Relaxed structures from a DFT study of these cases:
- B in place of one Co atom in the top plane of the Co/Si-terminated CoSi2(110) surface
- B in place of one Co atom 1.9 Å below the Co/Si-terminated CoSi2(110) surface
- B in place of one Co atom 3.8 Å below the Co/Si-terminated CoSi2(110) surface

They can include metastable forms, forms that only their symmetry keeps from distorting, and reference structures, such as a clean host or a free molecule. Many lattices were held, and may come from another functional. Learned potentials proposed many of the starting structures, and made any amorphous part.

A slab (1 B, 23 Co and 48 Si atoms), relaxed in rev-vdW-DF2 with the first 24 atoms held:
72
Lattice="9.2596 0 0 -3.0865 8.73 0 0 0 23" pbc="T T F"
Si 0.772 1.091 5.5
Co 3.086 1.091 5.5
Si 5.401 1.091 5.5
Co 0 3.274 5.5
Si 2.315 3.274 5.5
Si 6.945 3.274 5.5
Si -0.772 5.456 5.5
Si 3.858 5.456 5.5
Co 6.173 5.456 5.5
Si 0.772 7.639 5.5
Co 3.086 7.639 5.5
Si 5.402 7.639 5.5
Co 0 0 7.39
Si 2.315 0 7.39
Si 6.945 0 7.39
Si -0.772 2.183 7.39
Si 3.858 2.183 7.39
Co 6.173 2.183 7.39
Si 0.772 4.365 7.39
Co 3.087 4.365 7.39
Si 5.401 4.365 7.39
Si -2.315 6.548 7.39
Co 0 6.548 7.39
Si 2.315 6.548 7.39
Si 0.775 1.096 9.271
Co 3.093 1.093 9.288
Si 5.404 1.103 9.296
Co -0.001 3.281 9.286
Si 2.32 3.282 9.291
Si 6.934 3.267 9.296
Si 3.853 5.448 9.291
Co 6.174 5.449 9.285
Si -0.761 5.463 9.296
Si 0.769 7.627 9.296
Co 3.08 7.637 9.287
Si 5.398 7.634 9.271
Co 0 0 11.146
Si 6.933 0.008 11.159
Si 3.844 2.172 11.199
Co 6.157 2.191 11.208
Si 8.473 2.19 11.156
Si 0.767 4.351 11.194
Co 3.086 4.365 11.195
Si 5.406 4.379 11.194
Si -2.3 6.54 11.155
Co 0.017 6.539 11.208
Si 2.329 6.558 11.199
Si -0.76 8.722 11.16
Si 0.749 1.063 13.03
Si 5.424 7.667 13.029
Co 3.035 1.064 13.086
Si 5.391 1.11 13.118
Co -0.008 3.218 13.072
Si 2.324 3.292 13.117
Si 6.924 3.278 13.117
Si 3.849 5.439 13.117
Si -0.751 5.452 13.117
Co 6.182 5.512 13.07
Si 0.782 7.62 13.118
Co 3.138 7.667 13.084
B 6.172 8.729 14.776
Si 3.849 2.18 14.949
Si 7.028 0.001 14.986
Si -0.74 2.134 14.993
Co 6.198 2.169 14.985
Si 0.766 4.341 14.958
Co 3.087 4.366 14.98
Si 5.408 4.391 14.959
Co -0.025 6.562 14.985
Si 2.325 6.553 14.95
Si 6.912 6.594 14.993
Si -0.858 8.728 14.986

A slab (1 B, 23 Co and 48 Si atoms), relaxed in rev-vdW-DF2 with the first 24 atoms held:
72
Lattice="9.2596 0 0 -3.0865 8.73 0 0 0 23" pbc="T T F"
Si 0.772 1.091 5.5
Co 3.086 1.091 5.5
Si 5.401 1.091 5.5
Co 0 3.274 5.5
Si 2.315 3.274 5.5
Si 6.945 3.274 5.5
Si -0.772 5.456 5.5
Si 3.858 5.456 5.5
Co 6.173 5.456 5.5
Si 0.772 7.639 5.5
Co 3.086 7.639 5.5
Si 5.402 7.639 5.5
Co 0 0 7.39
Si 2.315 0 7.39
Si 6.945 0 7.39
Si -0.772 2.183 7.39
Si 3.858 2.183 7.39
Co 6.173 2.183 7.39
Si 0.772 4.365 7.39
Co 3.087 4.365 7.39
Si 5.401 4.365 7.39
Si -2.315 6.548 7.39
Co 0 6.548 7.39
Si 2.315 6.548 7.39
Si 0.77 1.071 9.305
Co 3.086 1.091 9.272
Si 5.403 1.112 9.305
Co 0.013 3.264 9.289
Si 2.334 3.282 9.305
Si 6.954 3.268 9.274
Si -0.763 5.449 9.274
Si 3.849 5.464 9.274
Co 6.173 5.456 9.317
Si 0.752 7.63 9.305
Co 3.073 7.649 9.289
Si 5.392 7.645 9.274
Si 2.317 0.004 11.153
Si 6.924 0.027 11.166
Si -0.752 2.156 11.165
Si 3.855 2.179 11.153
Co 6.18 2.239 11.206
Si 0.803 4.356 11.165
Co 3.137 4.391 11.206
Si 5.42 4.392 11.197
Co -0.051 6.522 11.206
Si 6.925 6.521 11.197
Si 2.283 6.558 11.166
Co 6.165 8.674 11.206
Co 3.086 1.092 13.003
Co -0.039 3.302 13.032
B 6.172 5.457 13.04
Co 3.124 7.612 13.032
Si 0.767 1.097 13.101
Si 5.405 1.087 13.101
Si 2.308 3.277 13.101
Si 6.934 3.283 13.101
Si -0.784 5.464 13.101
Si 3.868 5.45 13.101
Si 0.777 7.637 13.101
Si 5.411 7.632 13.101
Co 6.163 2.242 14.924
Co 3.144 4.376 14.924
Co -0.06 6.537 14.924
Co 6.182 8.672 14.924
Si 6.91 0.012 14.967
Si 2.358 0.062 14.963
Si 3.814 2.122 14.963
Si -0.738 2.172 14.966
Si 0.793 4.337 14.966
Si 5.467 4.46 14.951
Si 6.877 6.454 14.95
Si 2.291 6.577 14.967

A slab (1 B, 23 Co and 48 Si atoms), relaxed in rev-vdW-DF2 with the first 24 atoms held:
72
Lattice="9.2596 0 0 -3.0865 8.73 0 0 0 23" pbc="T T F"
Si 0.772 1.091 5.5
Co 3.086 1.091 5.5
Si 5.401 1.091 5.5
Co 0 3.274 5.5
Si 2.315 3.274 5.5
Si 6.945 3.274 5.5
Si -0.772 5.456 5.5
Si 3.858 5.456 5.5
Co 6.173 5.456 5.5
Si 0.772 7.639 5.5
Co 3.086 7.639 5.5
Si 5.402 7.639 5.5
Co 0 0 7.39
Si 2.315 0 7.39
Si 6.945 0 7.39
Si -0.772 2.183 7.39
Si 3.858 2.183 7.39
Co 6.173 2.183 7.39
Si 0.772 4.365 7.39
Co 3.087 4.365 7.39
Si 5.401 4.365 7.39
Si -2.315 6.548 7.39
Co 0 6.548 7.39
Si 2.315 6.548 7.39
Si 0.757 1.071 9.283
Co 3.045 1.078 9.296
Si 5.379 1.102 9.277
Co 0.001 3.23 9.296
Si 2.325 3.288 9.281
Si 6.927 3.291 9.278
Si -0.754 5.438 9.277
Si 3.848 5.441 9.282
Co 6.171 5.499 9.297
Si 0.794 7.628 9.278
Co 3.128 7.651 9.297
Si 5.415 7.658 9.282
B 6.172 8.729 11.146
Si 2.268 0 11.155
Si 6.991 0 11.154
Si -0.756 2.138 11.155
Si 3.883 2.19 11.162
Co 6.217 2.151 11.176
Si 5.402 4.336 11.162
Si 0.77 4.391 11.162
Co 3.086 4.365 11.175
Si 2.288 6.539 11.162
Si -2.331 6.591 11.154
Co -0.044 6.578 11.176
Co 3.042 1.07 12.971
Co -0.004 3.224 12.971
Co 6.179 5.503 12.971
Co 3.129 7.66 12.971
Si 0.771 1.09 13.08
Si 5.378 1.105 13.112
Si 2.324 3.287 13.103
Si 6.927 3.289 13.111
Si -0.751 5.438 13.111
Si 3.85 5.444 13.101
Si 0.792 7.627 13.111
Si 5.402 7.639 13.076
Si 3.802 2.131 14.939
Co 6.143 2.205 14.944
Si 0.742 4.295 14.939
Si 5.428 4.431 14.934
Co 0.031 6.526 14.943
Si 2.369 6.595 14.934
Co 6.172 8.729 14.863
Si 2.352 0.011 14.965
Si -0.772 2.22 14.965
Co 3.087 4.366 14.961
Si 6.95 6.514 14.957
Si 3.826 8.724 14.957
